Relaxed structures from a DFT study of aniline adsorbed on Si(100)-(2×1), with one H on each dimer atom

They can include metastable forms and reference structures, such as a clean host or a free molecule. Learned potentials proposed many of the starting structures, and made any amorphous part.

A slab (C6H31NSi56), relaxed in r2SCAN+rVV10 with the first 32 atoms held:
94
Lattice="10.8715 0 0 0 10.8715 0 0 0 31" pbc="T T F"
H 0.806 0.806 5.006
H 6.239 0.804 5
H 1.912 1.912 5.006
H 7.35 1.914 5
H 3.524 3.524 5.006
H 8.957 3.522 5
H 4.63 4.63 5.006
H 10.068 4.632 5
H 0.804 6.239 5
H 6.242 6.242 5.006
H 7.348 7.348 5.006
H 1.914 7.35 5
H 3.522 8.957 5
H 8.959 8.959 5.006
H 4.632 10.068 5
H 10.066 10.066 5.006
Si 0 0 5.928
Si 5.436 0 5.928
Si 2.718 2.718 5.928
Si 8.154 2.718 5.928
Si 0 5.436 5.928
Si 5.436 5.436 5.928
Si 2.718 8.154 5.928
Si 8.154 8.154 5.928
Si 4.077 1.359 7.287
Si 9.513 1.359 7.287
Si 1.359 4.077 7.287
Si 6.795 4.077 7.287
Si 4.077 6.795 7.287
Si 9.513 6.795 7.287
Si 1.359 9.513 7.287
Si 6.795 9.513 7.287
Si 8.131 0.025 8.644
Si 5.46 2.696 8.644
Si 10.847 2.741 8.643
Si 8.176 5.412 8.643
Si 2.697 5.459 8.644
Si 0.025 8.131 8.644
Si 5.413 8.176 8.644
Si 2.742 10.846 8.642
Si 1.359 1.356 9.913
Si 4.08 4.078 9.92
Si 6.794 6.793 9.919
Si 9.514 9.514 9.916
Si 6.795 1.36 10.086
Si 9.51 4.076 10.084
Si 1.363 6.796 10.085
Si 4.078 9.512 10.085
Si 0.002 0 11.234
Si 2.717 2.713 11.224
Si 5.438 5.438 11.242
Si 8.156 8.155 11.228
Si 5.436 0.001 11.485
Si 8.152 2.719 11.49
Si 0.001 5.434 11.478
Si 2.722 8.153 11.49
Si 9.592 1.283 12.727
Si 4.001 1.44 12.721
Si 1.438 3.998 12.71
Si 6.716 4.152 12.738
Si 4.151 6.713 12.738
Si 9.439 6.871 12.716
Si 6.872 9.434 12.722
Si 1.285 9.591 12.727
Si 2.212 0.512 13.943
Si 0.51 2.217 13.942
Si 7.657 5.945 13.945
Si 5.949 7.644 13.947
Si 10.367 8.657 13.941
Si 8.663 10.361 13.94
Si 4.917 3.229 13.951
Si 3.206 4.928 13.951
H 2.592 0.136 15.339
H 0.136 2.601 15.337
H 5.304 2.8 15.326
H 2.76 5.317 15.314
H 8.082 5.581 15.33
H 5.587 8.05 15.339
H 10.741 8.275 15.337
H 8.284 10.735 15.337
N 5.668 5.322 16.936
H 6.247 4.516 17.107
H 6.165 6.189 17.065
C 4.384 5.273 17.462
H 4.119 7.407 17.451
H 4.33 3.127 17.593
C 3.649 6.449 17.646
C 3.767 4.045 17.721
C 2.322 6.391 18.043
C 2.437 3.998 18.113
H 1.767 7.313 18.172
H 1.974 3.036 18.297
C 1.7 5.167 18.269
H 0.662 5.126 18.573

A slab (C6H31NSi56), relaxed in r2SCAN+rVV10 with the first 32 atoms held:
94
Lattice="10.8715 0 0 0 10.8715 0 0 0 31" pbc="T T F"
H 0.806 0.806 5.006
H 6.239 0.804 5
H 1.912 1.912 5.006
H 7.35 1.914 5
H 3.524 3.524 5.006
H 8.957 3.522 5
H 4.63 4.63 5.006
H 10.068 4.632 5
H 0.804 6.239 5
H 6.242 6.242 5.006
H 7.348 7.348 5.006
H 1.914 7.35 5
H 3.522 8.957 5
H 8.959 8.959 5.006
H 4.632 10.068 5
H 10.066 10.066 5.006
Si 0 0 5.928
Si 5.436 0 5.928
Si 2.718 2.718 5.928
Si 8.154 2.718 5.928
Si 0 5.436 5.928
Si 5.436 5.436 5.928
Si 2.718 8.154 5.928
Si 8.154 8.154 5.928
Si 4.077 1.359 7.287
Si 9.513 1.359 7.287
Si 1.359 4.077 7.287
Si 6.795 4.077 7.287
Si 4.077 6.795 7.287
Si 9.513 6.795 7.287
Si 1.359 9.513 7.287
Si 6.795 9.513 7.287
Si 8.132 0.024 8.645
Si 5.459 2.697 8.644
Si 10.849 2.74 8.644
Si 8.176 5.413 8.643
Si 2.695 5.46 8.645
Si 0.025 8.131 8.643
Si 5.412 8.177 8.644
Si 2.742 10.846 8.642
Si 1.359 1.355 9.915
Si 4.079 4.081 9.92
Si 6.792 6.793 9.918
Si 9.517 9.514 9.917
Si 6.795 1.362 10.083
Si 9.513 4.079 10.082
Si 1.361 6.798 10.086
Si 4.074 9.509 10.085
Si 0.004 -0.001 11.238
Si 2.718 2.715 11.225
Si 5.431 5.443 11.243
Si 8.157 8.152 11.226
Si 5.433 0 11.478
Si 8.153 2.723 11.483
Si 0.002 5.437 11.482
Si 2.719 8.153 11.496
Si 9.589 1.289 12.722
Si 4.003 1.438 12.72
Si 1.441 4.001 12.712
Si 6.718 4.155 12.727
Si 4.146 6.717 12.747
Si 9.436 6.87 12.723
Si 6.871 9.437 12.709
Si 1.287 9.591 12.739
Si 2.208 0.523 13.941
Si 0.505 2.224 13.939
Si 4.929 3.224 13.944
Si 3.221 4.915 13.95
Si 7.647 5.946 13.945
Si 5.949 7.653 13.937
Si 10.351 8.67 13.935
Si 8.651 10.372 13.932
H 2.587 0.177 15.346
H 0.132 2.603 15.335
H 5.307 2.837 15.336
H 2.814 5.245 15.337
H 8.026 5.575 15.342
H 5.61 8.067 15.329
H 10.696 8.302 15.342
H 8.272 10.742 15.33
N 2.746 8.352 16.434
H 1.871 8.851 16.453
H 3.541 8.958 16.559
H 0.646 6.87 17.084
C 2.779 7.15 17.126
H 4.919 7.128 17.341
C 1.599 6.438 17.372
C 3.998 6.581 17.512
C 1.647 5.179 17.952
H 0.721 4.642 18.125
C 4.034 5.32 18.088
C 2.862 4.603 18.305
H 4.99 4.896 18.37
H 2.895 3.618 18.753

A slab (C6H31NSi56), relaxed in r2SCAN+rVV10 with the first 32 atoms held:
94
Lattice="10.8715 0 0 0 10.8715 0 0 0 31" pbc="T T F"
H 0.806 0.806 5.006
H 6.239 0.804 5
H 1.912 1.912 5.006
H 7.35 1.914 5
H 3.524 3.524 5.006
H 8.957 3.522 5
H 4.63 4.63 5.006
H 10.068 4.632 5
H 0.804 6.239 5
H 6.242 6.242 5.006
H 7.348 7.348 5.006
H 1.914 7.35 5
H 3.522 8.957 5
H 8.959 8.959 5.006
H 4.632 10.068 5
H 10.066 10.066 5.006
Si 0 0 5.928
Si 5.436 0 5.928
Si 2.718 2.718 5.928
Si 8.154 2.718 5.928
Si 0 5.436 5.928
Si 5.436 5.436 5.928
Si 2.718 8.154 5.928
Si 8.154 8.154 5.928
Si 4.077 1.359 7.287
Si 9.513 1.359 7.287
Si 1.359 4.077 7.287
Si 6.795 4.077 7.287
Si 4.077 6.795 7.287
Si 9.513 6.795 7.287
Si 1.359 9.513 7.287
Si 6.795 9.513 7.287
Si 8.131 0.024 8.644
Si 5.46 2.695 8.643
Si 10.848 2.741 8.645
Si 8.176 5.413 8.644
Si 2.696 5.459 8.644
Si 0.026 8.13 8.642
Si 5.413 8.177 8.645
Si 2.741 10.848 8.643
Si 1.359 1.357 9.918
Si 4.079 4.077 9.918
Si 6.794 6.794 9.919
Si 9.517 9.513 9.913
Si 6.795 1.362 10.084
Si 9.511 4.077 10.085
Si 1.36 6.795 10.084
Si 4.076 9.514 10.085
Si -0.001 0 11.235
Si 2.721 2.715 11.232
Si 5.434 5.437 11.237
Si 8.16 8.154 11.226
Si 5.438 0.001 11.483
Si 8.151 2.72 11.488
Si -0.001 5.437 11.483
Si 2.719 8.153 11.486
Si 9.586 1.281 12.728
Si 4.005 1.437 12.728
Si 1.435 4 12.718
Si 6.718 4.158 12.732
Si 4.158 6.726 12.731
Si 9.433 6.869 12.725
Si 6.875 9.434 12.711
Si 1.281 9.586 12.728
Si 2.208 0.511 13.938
Si 0.505 2.214 13.941
Si 3.222 4.931 13.935
Si 5.949 7.659 13.942
Si 10.357 8.662 13.942
Si 8.653 10.364 13.945
Si 4.928 3.229 13.95
Si 7.642 5.951 13.951
H 2.579 0.139 15.338
H 0.134 2.592 15.338
H 5.298 2.854 15.348
H 2.817 5.291 15.328
H 8.028 5.571 15.343
H 5.576 8.082 15.313
H 10.73 8.284 15.34
H 8.273 10.737 15.34
H 2.158 8.895 16.521
H 2.132 7.219 16.576
N 2.493 8.066 16.986
C 3.841 8.055 17.307
H 4.038 10.196 17.293
H 3.97 5.911 17.447
C 4.512 6.847 17.538
C 4.549 9.253 17.454
C 5.894 9.238 17.793
C 5.857 6.844 17.875
H 6.425 10.177 17.894
H 6.358 5.897 18.041
C 6.564 8.036 17.998
H 7.615 8.028 18.26

A slab (C6H31NSi56), relaxed in r2SCAN+rVV10 with the first 32 atoms held:
94
Lattice="10.8715 0 0 0 10.8715 0 0 0 31" pbc="T T F"
H 0.806 0.806 5.006
H 6.239 0.804 5
H 1.912 1.912 5.006
H 7.35 1.914 5
H 3.524 3.524 5.006
H 8.957 3.522 5
H 4.63 4.63 5.006
H 10.068 4.632 5
H 0.804 6.239 5
H 6.242 6.242 5.006
H 7.348 7.348 5.006
H 1.914 7.35 5
H 3.522 8.957 5
H 8.959 8.959 5.006
H 4.632 10.068 5
H 10.066 10.066 5.006
Si 0 0 5.928
Si 5.436 0 5.928
Si 2.718 2.718 5.928
Si 8.154 2.718 5.928
Si 0 5.436 5.928
Si 5.436 5.436 5.928
Si 2.718 8.154 5.928
Si 8.154 8.154 5.928
Si 4.077 1.359 7.287
Si 9.513 1.359 7.287
Si 1.359 4.077 7.287
Si 6.795 4.077 7.287
Si 4.077 6.795 7.287
Si 9.513 6.795 7.287
Si 1.359 9.513 7.287
Si 6.795 9.513 7.287
Si 8.13 0.024 8.645
Si 5.458 2.695 8.644
Si 10.849 2.741 8.644
Si 8.179 5.413 8.642
Si 2.694 5.459 8.645
Si 0.023 8.13 8.644
Si 5.413 8.178 8.644
Si 2.741 10.85 8.643
Si 1.361 1.36 9.918
Si 4.076 4.077 9.919
Si 6.798 6.795 9.914
Si 9.512 9.512 9.919
Si 6.793 1.36 10.085
Si 9.513 4.078 10.084
Si 1.358 6.796 10.085
Si 4.076 9.515 10.084
Si 0.002 -0.001 11.232
Si 2.715 2.72 11.238
Si 5.44 5.437 11.227
Si 8.152 8.154 11.235
Si 5.432 0.003 11.488
Si 8.152 2.721 11.484
Si 0 5.436 11.487
Si 2.719 8.156 11.483
Si 9.589 1.284 12.719
Si 4 1.441 12.732
Si 1.44 4.009 12.731
Si 6.713 4.152 12.725
Si 4.155 6.717 12.714
Si 9.434 6.869 12.728
Si 6.867 9.436 12.727
Si 1.286 9.592 12.728
Si 0.505 2.214 13.938
Si 3.229 4.941 13.946
Si 7.637 5.945 13.942
Si 5.934 7.648 13.945
Si 10.358 8.668 13.935
Si 8.656 10.37 13.94
Si 2.209 0.512 13.95
Si 4.923 3.233 13.952
H 2.58 0.135 15.348
H 0.105 2.578 15.332
H 5.309 2.854 15.343
H 2.857 5.357 15.32
H 8.008 5.566 15.34
H 5.556 8.022 15.341
H 10.729 8.299 15.336
H 8.286 10.746 15.337
H 10.264 6.237 16.461
H 10.252 4.564 16.562
N 10.599 5.424 16.954
H 1.25 7.577 17.218
C 1.07 5.435 17.297
C 1.767 6.644 17.416
H 1.214 3.299 17.509
C 1.746 4.241 17.578
C 3.105 6.651 17.779
C 3.085 4.261 17.94
H 3.626 7.598 17.86
C 3.781 5.462 18.036
H 3.59 3.324 18.148
H 4.826 5.473 18.318
